Relaxed structures from a DFT study of Sb on Ge's site at the intrinsic stacking fault on (111) in Ge (Fd-3m)

They can include metastable forms, forms that only their symmetry keeps from distorting, and reference structures, such as a clean host or a free molecule. Many lattices were held, and may come from another functional. Learned potentials proposed many of the starting structures, and made any amorphous part.

A periodic cell with the fault and a point defect at one site (191 Ge and 1 Sb atoms, charge +1), relaxed in r2SCAN:
192
Lattice="12.0491 -6.9566 0 0 13.9131 0 0 0 26.2725" pbc="T T T"
Ge 6.021 -3.477 2.433
Ge 10.041 -3.479 2.435
Ge 0 -0.001 2.437
Ge 4.017 0 2.435
Ge 8.033 0 2.436
Ge 2.008 3.478 2.435
Ge 6.028 3.48 2.432
Ge 10.041 3.478 2.434
Ge 0 6.952 2.432
Ge 4.016 6.956 2.436
Ge 8.032 6.957 2.435
Ge 2.008 10.434 2.435
Ge 8.03 -4.636 3.245
Ge 4.021 2.321 3.245
Ge 0.001 9.271 3.244
Ge 2.009 -1.16 3.251
Ge 6.025 -1.159 3.252
Ge 10.041 -1.16 3.251
Ge 0.001 2.319 3.251
Ge 8.034 2.319 3.251
Ge 2.009 5.796 3.251
Ge 6.026 5.798 3.251
Ge 10.041 5.797 3.251
Ge 4.016 9.275 3.252
Ge 8.024 -4.633 5.701
Ge 2.012 -1.162 5.71
Ge 6.025 -1.159 5.711
Ge 10.04 -1.16 5.71
Ge 0 2.322 5.71
Ge 4.026 2.324 5.701
Ge 8.034 2.317 5.71
Ge 2.01 5.796 5.71
Ge 6.024 5.798 5.71
Ge 10.038 5.795 5.71
Ge 0 9.264 5.7
Ge 4.016 9.274 5.71
Ge 10.032 -5.792 6.508
Ge 4.019 -2.32 6.527
Ge 8.033 -2.318 6.528
Ge 2.018 1.165 6.507
Ge 6.027 1.16 6.528
Ge 10.041 1.158 6.527
Ge 0.001 4.641 6.527
Ge 4.018 4.638 6.528
Ge 8.031 4.636 6.526
Ge 2.009 8.115 6.527
Ge 6.024 8.116 6.528
Ge 0.001 11.583 6.508
Ge 10.005 -5.777 8.964
Ge 8.027 -2.317 8.985
Ge 2.042 1.179 8.962
Ge 6.028 1.161 8.985
Ge 10.04 1.153 8.984
Ge 0 4.642 8.983
Ge 4.021 4.64 8.985
Ge 8.027 4.634 8.983
Ge 2.008 8.109 8.984
Ge 6.019 8.118 8.985
Ge -0.001 11.553 8.963
Ge 4.02 11.591 8.983
Ge 0 0 9.636
Ge 6.026 -3.48 9.814
Ge 10.04 -3.467 9.807
Ge 4.025 -0.005 9.807
Ge 8.033 0 9.812
Ge 2.009 3.489 9.807
Ge 6.024 3.477 9.814
Ge 10.032 3.471 9.807
Ge 0 6.958 9.814
Ge 4.017 6.956 9.812
Ge 8.023 6.952 9.807
Ge 2.016 10.428 9.807
Ge 6.024 -3.478 12.29
Ge 10.031 -3.433 12.282
Sb -0.001 0 12.288
Ge 4.061 -0.013 12.282
Ge 8.033 0 12.287
Ge 10.009 3.447 12.281
Ge 2.019 3.523 12.282
Ge 6.027 3.478 12.29
Ge 7.989 6.944 12.282
Ge 0.001 6.956 12.289
Ge 4.017 6.956 12.287
Ge 2.042 10.403 12.281
Ge 4.02 -2.322 13.135
Ge 8.017 -2.306 13.128
Ge 10.037 1.139 13.128
Ge 6.043 1.165 13.128
Ge 0 4.644 13.134
Ge 4.032 4.65 13.128
Ge 8.028 4.635 13.134
Ge 2.012 8.096 13.128
Ge 6.005 8.122 13.128
Ge 9.899 -5.715 13.177
Ge 2.149 1.24 13.177
Ge 0 11.43 13.178
Ge 10.026 -5.788 15.644
Ge 4.017 -2.319 15.609
Ge 8.029 -2.316 15.603
Ge 2.023 1.168 15.644
Ge 6.03 1.161 15.603
Ge 10.041 1.154 15.603
Ge 0.001 4.639 15.609
Ge 4.021 4.64 15.603
Ge 8.033 4.637 15.609
Ge 2.01 8.111 15.603
Ge 6.02 8.118 15.604
Ge 0 11.577 15.644
Ge 6.026 -3.478 16.429
Ge 10.039 -3.463 16.438
Ge 0.001 0 16.418
Ge 4.031 -0.004 16.438
Ge 8.034 0 16.43
Ge 2.013 3.494 16.439
Ge 6.025 3.478 16.429
Ge 10.031 3.468 16.438
Ge 0.002 6.958 16.429
Ge 4.018 6.957 16.43
Ge 8.02 6.952 16.439
Ge 2.02 10.425 16.438
Ge 6.024 -3.479 18.886
Ge 10.04 -3.475 18.893
Ge 0 0 18.881
Ge 4.021 -0.001 18.893
Ge 8.033 -0.001 18.886
Ge 2.01 3.482 18.893
Ge 6.025 3.478 18.886
Ge 10.038 3.474 18.893
Ge 0 6.956 18.886
Ge 4.017 6.956 18.886
Ge 8.029 6.955 18.893
Ge 2.012 10.431 18.893
Ge 8.032 -4.637 19.704
Ge 2.01 -1.16 19.699
Ge 6.028 -1.161 19.706
Ge 10.042 -1.156 19.705
Ge 0.001 2.32 19.699
Ge 4.019 2.319 19.704
Ge 8.031 2.316 19.705
Ge 2.009 5.8 19.706
Ge 6.022 5.795 19.706
Ge 10.041 5.796 19.699
Ge 0.001 9.274 19.703
Ge 4.02 9.273 19.706
Ge 8.033 -4.638 22.162
Ge 2.007 -1.159 22.159
Ge 6.026 -1.16 22.163
Ge 10.041 -1.159 22.163
Ge 0 2.317 22.159
Ge 4.017 2.318 22.162
Ge 8.032 2.318 22.163
Ge 2.009 5.797 22.163
Ge 6.024 5.796 22.163
Ge 10.043 5.797 22.159
Ge 0.001 9.275 22.162
Ge 4.018 9.274 22.163
Ge 10.042 -5.797 22.976
Ge 4.016 -2.319 22.975
Ge 8.034 -2.319 22.978
Ge 2.009 1.159 22.976
Ge 6.025 1.159 22.978
Ge 10.042 1.16 22.977
Ge 0.001 4.636 22.975
Ge 4.017 4.637 22.978
Ge 8.035 4.638 22.974
Ge 2.009 8.116 22.978
Ge 6.026 8.115 22.978
Ge 0.001 11.594 22.976
Ge 10.042 -5.798 25.434
Ge 4.015 -2.319 25.433
Ge 8.033 -2.319 25.435
Ge 2.008 1.159 25.434
Ge 6.025 1.159 25.435
Ge 10.041 1.159 25.435
Ge 0 4.635 25.432
Ge 4.016 4.637 25.435
Ge 8.035 4.638 25.432
Ge 2.008 8.115 25.435
Ge 6.025 8.115 25.435
Ge 0 11.594 25.434
Ge 6.024 -3.477 26.248
Ge 10.042 -3.479 26.25
Ge 4.017 0 26.25
Ge 2.009 3.478 26.25
Ge 6.027 3.479 26.247
Ge 10.042 3.478 26.249
Ge 0.001 6.954 26.247
Ge 8.034 6.956 26.25
Ge 2.009 10.435 26.249
Ge 0.001 0 26.251
Ge 8.034 0 26.251
Ge 4.017 6.956 26.251

A periodic cell with the fault and a point defect at one site (191 Ge and 1 Sb atoms, charge +1), relaxed in r2SCAN:
192
Lattice="12.0491 -6.9566 0 0 13.9131 0 0 0 26.2725" pbc="T T T"
Ge 6.02 -3.475 2.429
Ge 10.04 -3.477 2.431
Ge 0.001 0 2.432
Ge 4.018 0.001 2.431
Ge 8.033 0 2.432
Ge 2.01 3.479 2.431
Ge 6.03 3.481 2.429
Ge 10.041 3.477 2.431
Ge 0 6.951 2.429
Ge 4.017 6.956 2.432
Ge 8.032 6.957 2.431
Ge 2.009 10.433 2.431
Ge 8.028 -4.635 3.24
Ge 2.01 -1.16 3.246
Ge 6.026 -1.158 3.25
Ge 10.041 -1.16 3.25
Ge 0.001 2.32 3.245
Ge 4.022 2.322 3.24
Ge 8.034 2.318 3.25
Ge 2.01 5.797 3.25
Ge 6.025 5.798 3.25
Ge 10.041 5.797 3.245
Ge 0.001 9.27 3.24
Ge 4.016 9.275 3.25
Ge 8.017 -4.629 5.696
Ge 2.019 -1.165 5.705
Ge 6.026 -1.157 5.709
Ge 10.039 -1.16 5.709
Ge 0.001 2.33 5.705
Ge 4.033 2.328 5.697
Ge 8.035 2.317 5.709
Ge 2.011 5.797 5.709
Ge 6.024 5.799 5.708
Ge 10.032 5.791 5.705
Ge 0 9.257 5.697
Ge 4.015 9.273 5.708
Ge 10.032 -5.791 6.487
Ge 4.024 -2.323 6.528
Ge 8.032 -2.316 6.529
Ge 2.02 1.165 6.487
Ge 6.029 1.159 6.529
Ge 10.04 1.157 6.529
Ge 0.001 4.645 6.528
Ge 4.019 4.641 6.529
Ge 8.027 4.634 6.528
Ge 2.011 8.113 6.529
Ge 6.022 8.116 6.529
Ge 0.001 11.583 6.487
Ge 9.898 -5.715 8.935
Ge 2.152 1.241 8.936
Ge 0 11.427 8.936
Ge 4.022 -2.322 8.983
Ge 8.017 -2.307 8.986
Ge 10.038 1.138 8.986
Ge 6.044 1.167 8.986
Ge 0 4.643 8.983
Ge 4.032 4.649 8.986
Ge 8.027 4.634 8.983
Ge 2.01 8.095 8.986
Ge 6.005 8.123 8.986
Ge 6.024 -3.478 9.824
Ge 10.031 -3.435 9.83
Sb 0.001 -0.001 9.818
Ge 4.061 -0.013 9.83
Ge 8.033 -0.001 9.823
Ge 10.008 3.446 9.83
Ge 2.019 3.522 9.83
Ge 6.026 3.479 9.824
Ge 7.989 6.944 9.829
Ge 0 6.955 9.824
Ge 4.016 6.956 9.823
Ge 2.042 10.403 9.83
Ge 6.026 -3.479 12.299
Ge 10.041 -3.468 12.304
Ge 4.028 -0.004 12.304
Ge 8.034 0 12.298
Ge 2.01 3.489 12.304
Ge 6.024 3.478 12.299
Ge 10.033 3.472 12.304
Ge 0.001 6.957 12.299
Ge 4.017 6.957 12.298
Ge 8.024 6.952 12.304
Ge 2.018 10.428 12.304
Ge 0.001 0 12.468
Ge 10.007 -5.778 13.149
Ge 4.02 -2.322 13.132
Ge 8.028 -2.316 13.13
Ge 2.043 1.178 13.15
Ge 6.03 1.162 13.13
Ge 10.04 1.153 13.13
Ge 0 4.641 13.132
Ge 4.021 4.64 13.13
Ge 8.029 4.635 13.132
Ge 2.008 8.11 13.13
Ge 6.019 8.118 13.13
Ge 0 11.553 13.149
Ge 10.034 -5.793 15.624
Ge 4.017 -2.319 15.608
Ge 8.032 -2.318 15.606
Ge 2.017 1.164 15.624
Ge 6.027 1.16 15.606
Ge 10.041 1.157 15.606
Ge 0.001 4.638 15.608
Ge 4.018 4.639 15.606
Ge 8.033 4.637 15.608
Ge 2.009 8.114 15.606
Ge 6.023 8.117 15.606
Ge 0 11.585 15.624
Ge 6.026 -3.478 16.427
Ge 10.041 -3.472 16.432
Ge 0.002 0 16.426
Ge 4.024 -0.002 16.432
Ge 8.034 0 16.426
Ge 2.011 3.485 16.432
Ge 6.025 3.479 16.427
Ge 10.037 3.474 16.432
Ge 0.001 6.957 16.427
Ge 4.018 6.957 16.426
Ge 8.028 6.955 16.432
Ge 2.015 10.431 16.432
Ge 6.024 -3.479 18.883
Ge 10.04 -3.476 18.887
Ge 0 0 18.884
Ge 4.018 -0.001 18.887
Ge 8.032 0 18.883
Ge 2.008 3.48 18.887
Ge 6.024 3.478 18.883
Ge 10.039 3.476 18.887
Ge 0 6.956 18.883
Ge 4.016 6.956 18.883
Ge 8.03 6.955 18.887
Ge 2.009 10.433 18.887
Ge 8.033 -4.638 19.699
Ge 2.009 -1.16 19.699
Ge 6.026 -1.16 19.7
Ge 10.041 -1.157 19.7
Ge 0 2.32 19.698
Ge 4.017 2.319 19.7
Ge 8.031 2.318 19.7
Ge 2.009 5.799 19.7
Ge 6.023 5.796 19.7
Ge 10.041 5.797 19.698
Ge 0 9.275 19.7
Ge 4.018 9.274 19.7
Ge 8.032 -4.638 22.158
Ge 2.007 -1.159 22.157
Ge 6.025 -1.16 22.158
Ge 10.041 -1.159 22.158
Ge 0 2.318 22.157
Ge 4.016 2.319 22.158
Ge 8.032 2.318 22.158
Ge 2.008 5.797 22.158
Ge 6.024 5.797 22.158
Ge 10.041 5.797 22.157
Ge 0 9.275 22.158
Ge 4.017 9.275 22.158
Ge 10.041 -5.797 22.972
Ge 4.017 -2.319 22.971
Ge 8.033 -2.319 22.973
Ge 2.008 1.16 22.973
Ge 6.025 1.159 22.974
Ge 10.041 1.16 22.974
Ge 0 4.638 22.971
Ge 4.016 4.638 22.974
Ge 8.033 4.638 22.971
Ge 2.009 8.116 22.974
Ge 6.025 8.116 22.973
Ge 0 11.594 22.973
Ge 10.041 -5.797 25.431
Ge 4.015 -2.318 25.429
Ge 8.032 -2.319 25.431
Ge 2.008 1.159 25.431
Ge 6.025 1.16 25.431
Ge 10.041 1.159 25.431
Ge 0 4.636 25.429
Ge 4.017 4.638 25.431
Ge 8.034 4.638 25.429
Ge 2.008 8.115 25.431
Ge 6.024 8.116 25.431
Ge 0 11.594 25.431
Ge 6.023 -3.477 26.244
Ge 10.041 -3.478 26.245
Ge 0 0 26.246
Ge 4.017 0 26.246
Ge 8.033 0 26.247
Ge 2.009 3.479 26.246
Ge 6.027 3.479 26.245
Ge 10.041 3.478 26.246
Ge 0.001 6.955 26.245
Ge 4.017 6.957 26.247
Ge 8.033 6.957 26.245
Ge 2.009 10.435 26.246

A periodic cell with the fault and a point defect at one site (191 Ge and 1 Sb atoms, charge +1), relaxed in r2SCAN:
192
Lattice="12.0491 -6.9566 0 0 13.9131 0 0 0 26.2725" pbc="T T T"
Ge 10.032 -3.473 2.421
Ge 4.019 -0.002 2.43
Ge 8.033 0.001 2.431
Ge 12.048 0 2.431
Ge 2.008 3.482 2.43
Ge 6.034 3.484 2.421
Ge 10.041 3.477 2.431
Ge 4.017 6.956 2.431
Ge 8.032 6.958 2.431
Ge 12.046 6.955 2.43
Ge 2.008 10.424 2.421
Ge 6.024 10.434 2.431
Ge 8.032 -4.637 3.248
Ge 12.04 -4.632 3.229
Ge 6.027 -1.16 3.248
Ge 10.04 -1.158 3.248
Ge 4.026 2.325 3.228
Ge 8.034 2.319 3.248
Ge 2.008 5.8 3.248
Ge 6.026 5.798 3.249
Ge 10.039 5.796 3.248
Ge 0 9.275 3.248
Ge 4.017 9.275 3.249
Ge 2.008 12.743 3.229
Ge 8.029 -4.636 5.708
Ge 12.013 -4.617 5.685
Ge 6.032 -1.163 5.707
Ge 10.037 -1.157 5.708
Ge 4.052 2.339 5.685
Ge 8.037 2.321 5.708
Ge 2.008 5.805 5.707
Ge 6.028 5.8 5.708
Ge 10.034 5.793 5.707
Ge -0.001 9.271 5.708
Ge 4.017 9.271 5.708
Ge 2.008 12.712 5.685
Ge 2.009 1.16 6.356
Ge 4.028 -2.323 6.527
Ge 8.037 -2.321 6.534
Ge 6.034 1.153 6.527
Ge 10.041 1.16 6.532
Ge 0.002 4.65 6.527
Ge 4.015 4.65 6.527
Ge 8.029 4.636 6.534
Ge 12.039 4.633 6.527
Ge 2.009 8.121 6.535
Ge 6.025 8.116 6.532
Ge 10.032 8.109 6.527
Ge 8.031 -2.318 8.991
Ge 12.015 -2.289 8.984
Sb 2.008 1.159 8.989
Ge 6.067 1.174 8.984
Ge 10.041 1.16 8.988
Ge 8.033 4.638 8.991
Ge 12.04 4.593 8.984
Ge 4.05 4.667 8.983
Ge 2.008 8.114 8.991
Ge 6.025 8.116 8.988
Ge 9.998 8.131 8.984
Ge 4.025 11.55 8.984
Ge 10.034 -3.474 9.833
Ge 8.052 -0.005 9.825
Ge 12.045 0.019 9.826
Ge 6.032 3.482 9.833
Ge 10.027 3.466 9.826
Ge 4.022 6.976 9.826
Ge 8.015 6.951 9.826
Ge 2.008 10.427 9.833
Ge 6.039 10.422 9.826
Ge 4.157 -0.081 9.877
Ge 2.008 3.64 9.877
Ge 11.91 6.876 9.877
Ge 6.029 -3.481 12.301
Ge 10.04 -3.476 12.307
Ge 4.033 -0.009 12.342
Ge 8.038 0 12.301
Ge 2.009 3.497 12.342
Ge 6.028 3.48 12.307
Ge 10.039 3.476 12.301
Ge 12.034 6.948 12.342
Ge 0 6.961 12.301
Ge 4.018 6.961 12.301
Ge 8.03 6.956 12.301
Ge 2.009 10.433 12.307
Ge 8.03 -2.317 13.131
Ge 12.037 -2.309 13.141
Ge 2.008 1.159 13.119
Ge 6.038 1.165 13.141
Ge 10.04 1.16 13.131
Ge 4.028 4.647 13.141
Ge 8.035 4.639 13.131
Ge 12.047 4.623 13.141
Ge 2.008 8.113 13.131
Ge 6.025 8.115 13.131
Ge 10.027 8.122 13.14
Ge 4.019 11.579 13.141
Ge 10.037 -5.794 15.614
Ge 8.033 -2.318 15.606
Ge 12.046 -2.316 15.614
Ge 2.009 1.16 15.602
Ge 6.03 1.162 15.614
Ge 10.041 1.16 15.606
Ge 4.021 4.641 15.614
Ge 8.035 4.639 15.607
Ge 2.009 8.115 15.607
Ge 6.025 8.116 15.606
Ge 0.001 11.59 15.614
Ge 4.017 11.59 15.614
Ge 6.028 -3.479 16.429
Ge 10.04 -3.476 16.431
Ge 0 0 16.423
Ge 4.019 0 16.423
Ge 8.037 0 16.429
Ge 2.01 3.481 16.423
Ge 6.029 3.481 16.431
Ge 10.04 3.477 16.429
Ge 0.001 6.96 16.429
Ge 4.018 6.96 16.429
Ge 8.032 6.957 16.429
Ge 2.01 10.432 16.431
Ge 6.025 -3.479 18.884
Ge 10.04 -3.478 18.886
Ge 0.001 0.001 18.88
Ge 4.015 0.001 18.88
Ge 8.034 -0.001 18.884
Ge 2.008 3.477 18.88
Ge 6.025 3.479 18.886
Ge 10.04 3.477 18.884
Ge 0 6.957 18.884
Ge 4.017 6.957 18.884
Ge 8.032 6.956 18.884
Ge 2.008 10.434 18.886
Ge 8.033 -4.638 19.7
Ge 2.009 -1.159 19.697
Ge 6.024 -1.159 19.695
Ge 10.042 -1.159 19.699
Ge 0.001 2.319 19.697
Ge 4.017 2.319 19.697
Ge 8.034 2.318 19.7
Ge 2.009 5.796 19.695
Ge 6.025 5.798 19.7
Ge 10.042 5.798 19.695
Ge 0 9.276 19.7
Ge 4.017 9.276 19.7
Ge 8.032 -4.638 22.157
Ge 2.008 -1.159 22.156
Ge 6.023 -1.159 22.153
Ge 10.04 -1.159 22.157
Ge 0 2.318 22.156
Ge 4.016 2.318 22.156
Ge 8.033 2.319 22.157
Ge 2.008 5.795 22.153
Ge 6.024 5.797 22.157
Ge 10.042 5.798 22.153
Ge -0.001 9.275 22.157
Ge 4.016 9.275 22.157
Ge 10.041 -5.797 22.971
Ge 4.017 -2.318 22.971
Ge 8.031 -2.318 22.969
Ge 2.008 1.16 22.973
Ge 6.025 1.16 22.971
Ge 10.041 1.159 22.972
Ge 0 4.638 22.971
Ge 4.016 4.638 22.971
Ge 8.035 4.639 22.969
Ge 2.008 8.114 22.969
Ge 6.025 8.116 22.973
Ge 0 11.595 22.971
Ge 10.04 -5.797 25.428
Ge 4.016 -2.319 25.428
Ge 8.029 -2.317 25.426
Ge 2.008 1.159 25.431
Ge 6.024 1.159 25.428
Ge 10.04 1.159 25.43
Ge -0.001 4.638 25.428
Ge 4.016 4.638 25.428
Ge 8.035 4.639 25.426
Ge 2.008 8.112 25.426
Ge 6.024 8.116 25.43
Ge -0.001 11.593 25.428
Ge 6.024 -3.478 26.245
Ge 10.037 -3.476 26.238
Ge -0.001 0 26.244
Ge 4.017 0 26.244
Ge 8.032 0 26.245
Ge 2.008 3.48 26.244
Ge 6.028 3.48 26.238
Ge 10.041 3.478 26.245
Ge 0 6.956 26.245
Ge 4.016 6.956 26.245
Ge 8.033 6.957 26.245
Ge 2.008 10.431 26.238

A periodic cell with the fault and a point defect at one site (191 Ge and 1 Sb atoms, charge +1), relaxed in r2SCAN:
192
Lattice="12.0491 -6.9566 0 0 13.9131 0 0 0 26.2725" pbc="T T T"
Ge 6.024 -3.478 2.434
Ge 10.008 -3.448 2.428
Sb 0 0 2.438
Ge 4.059 0.013 2.429
Ge 8.033 0 2.433
Ge 10.031 3.434 2.428
Ge 2.041 3.508 2.428
Ge 6.025 3.479 2.434
Ge 0 6.955 2.434
Ge 4.016 6.956 2.433
Ge 7.99 6.97 2.427
Ge 2.017 10.39 2.428
Ge 8.026 -4.634 3.271
Ge 2.149 -1.241 3.32
Ge 6.044 -1.166 3.267
Ge 10.038 -1.14 3.267
Ge 4.023 2.323 3.271
Ge 8.018 2.306 3.267
Ge 0 2.482 3.32
Ge 9.901 5.716 3.321
Ge 2.012 5.816 3.267
Ge 6.007 5.791 3.267
Ge 0 9.267 3.271
Ge 4.032 9.263 3.266
Ge 8.026 -4.633 5.729
Ge 6.026 -1.158 5.726
Ge 10.039 -1.158 5.726
Ge 4.023 2.324 5.729
Ge 8.032 2.317 5.726
Ge 2.01 5.799 5.726
Ge 6.022 5.799 5.726
Ge 0 9.267 5.729
Ge 4.016 9.273 5.726
Ge 2.018 -1.165 5.77
Ge 0 2.331 5.77
Ge 10.03 5.791 5.77
Ge 8.033 -2.315 6.548
Ge 6.027 1.159 6.548
Ge 10.038 1.159 6.549
Ge 4.017 4.642 6.548
Ge 2.011 8.115 6.548
Ge 6.022 8.116 6.548
Ge 10.031 -5.79 6.551
Ge 4.033 -2.327 6.562
Ge 2.019 1.166 6.551
Ge 8.017 4.629 6.562
Ge 0 4.657 6.562
Ge 0 11.582 6.551
Ge 10.039 -5.796 9.009
Ge 4.02 -2.321 9.015
Ge 8.032 -2.318 9.005
Ge 2.008 1.161 9.008
Ge 6.024 1.16 9.005
Ge 10.039 1.16 9.005
Ge -0.001 4.644 9.015
Ge 4.015 4.639 9.005
Ge 8.027 4.636 9.015
Ge 12.048 4.637 9.008
Ge 2.007 8.116 9.005
Ge 6.024 8.117 9.004
Ge 6.028 -3.479 9.83
Ge 10.04 -3.475 9.826
Ge 0 0.001 9.824
Ge 4.018 0.001 9.825
Ge 8.032 0.001 9.825
Ge 2.009 3.481 9.826
Ge 6.02 3.477 9.83
Ge 10.039 3.478 9.826
Ge 0 6.962 9.83
Ge 4.016 6.958 9.825
Ge 8.031 6.958 9.826
Ge 2.009 10.434 9.826
Ge 6.026 -3.477 12.303
Ge 10.041 -3.476 12.3
Ge 0.001 0.002 12.3
Ge 4.017 0.003 12.3
Ge 8.033 0.002 12.3
Ge 2.009 3.481 12.3
Ge 6.024 3.48 12.303
Ge 10.042 3.48 12.3
Ge 0.001 6.96 12.303
Ge 4.017 6.959 12.299
Ge 8.033 6.959 12.3
Ge 2.008 10.436 12.3
Ge 10.041 -5.796 13.123
Ge 4.015 -2.317 13.121
Ge 8.033 -2.317 13.124
Ge 2.008 1.161 13.123
Ge 6.024 1.16 13.124
Ge 10.04 1.161 13.124
Ge 0 4.639 13.122
Ge 4.015 4.64 13.124
Ge 8.033 4.639 13.121
Ge 2.008 8.118 13.124
Ge 6.024 8.117 13.124
Ge -0.001 11.595 13.123
Ge 10.041 -5.795 15.598
Ge 4.016 -2.316 15.595
Ge 8.033 -2.316 15.598
Ge 2.009 1.162 15.598
Ge 6.025 1.161 15.598
Ge 10.041 1.161 15.598
Ge 0 4.639 15.596
Ge 4.017 4.64 15.598
Ge 8.034 4.64 15.596
Ge 2.009 8.118 15.598
Ge 6.025 8.118 15.598
Ge 0 11.597 15.598
Ge 6.024 -3.475 16.414
Ge 10.042 -3.475 16.416
Ge 0.001 0.003 16.417
Ge 4.018 0.002 16.416
Ge 8.034 0.003 16.418
Ge 2.009 3.481 16.416
Ge 6.027 3.482 16.414
Ge 10.042 3.481 16.416
Ge 0.001 6.958 16.414
Ge 4.018 6.959 16.418
Ge 8.034 6.959 16.416
Ge 2.01 10.438 16.416
Ge 6.022 -3.475 18.868
Ge 10.04 -3.476 18.871
Ge 0 0.001 18.873
Ge 4.017 0.001 18.871
Ge 8.032 0.001 18.873
Ge 2.008 3.48 18.871
Ge 6.027 3.481 18.869
Ge 10.04 3.479 18.871
Ge 0 6.955 18.869
Ge 4.016 6.958 18.873
Ge 8.032 6.958 18.871
Ge 2.008 10.436 18.871
Ge 8.03 -4.634 19.68
Ge 2.009 -1.158 19.686
Ge 6.025 -1.158 19.687
Ge 10.041 -1.158 19.687
Ge 0 2.322 19.686
Ge 4.02 2.322 19.68
Ge 8.033 2.321 19.687
Ge 2.009 5.799 19.687
Ge 6.025 5.799 19.687
Ge 10.04 5.798 19.686
Ge 0 9.273 19.68
Ge 4.016 9.277 19.687
Ge 8.024 -4.632 22.136
Ge 2.011 -1.161 22.145
Ge 6.025 -1.158 22.146
Ge 10.039 -1.159 22.146
Ge 0 2.322 22.145
Ge 4.025 2.324 22.136
Ge 8.033 2.318 22.146
Ge 2.009 5.798 22.146
Ge 6.023 5.799 22.145
Ge 10.038 5.796 22.144
Ge 0 9.266 22.136
Ge 4.015 9.275 22.146
Ge 10.032 -5.791 22.943
Ge 2.017 1.165 22.944
Ge 0 11.585 22.944
Ge 4.019 -2.319 22.962
Ge 8.033 -2.318 22.963
Ge 6.025 1.16 22.963
Ge 10.041 1.16 22.963
Ge 0 4.641 22.962
Ge 4.017 4.639 22.963
Ge 8.03 4.637 22.962
Ge 2.009 8.116 22.963
Ge 6.024 8.117 22.963
Ge 10.007 -5.778 25.4
Ge 4.023 -2.323 25.421
Ge 8.029 -2.316 25.422
Ge 2.042 1.179 25.4
Ge 6.028 1.161 25.422
Ge 10.039 1.155 25.422
Ge 0 4.645 25.421
Ge 4.019 4.64 25.422
Ge 8.026 4.634 25.42
Ge 2.008 8.112 25.422
Ge 6.02 8.117 25.422
Ge 0 11.553 25.4
Ge 0 -0.001 26.075
Ge 6.029 -3.481 26.248
Ge 10.043 -3.467 26.241
Ge 4.025 -0.007 26.242
Ge 8.033 0 26.247
Ge 2.007 3.49 26.241
Ge 6.021 3.476 26.248
Ge 10.03 3.474 26.242
Ge 8.024 6.95 26.241
Ge 0 6.961 26.248
Ge 4.017 6.957 26.247
Ge 2.019 10.431 26.242
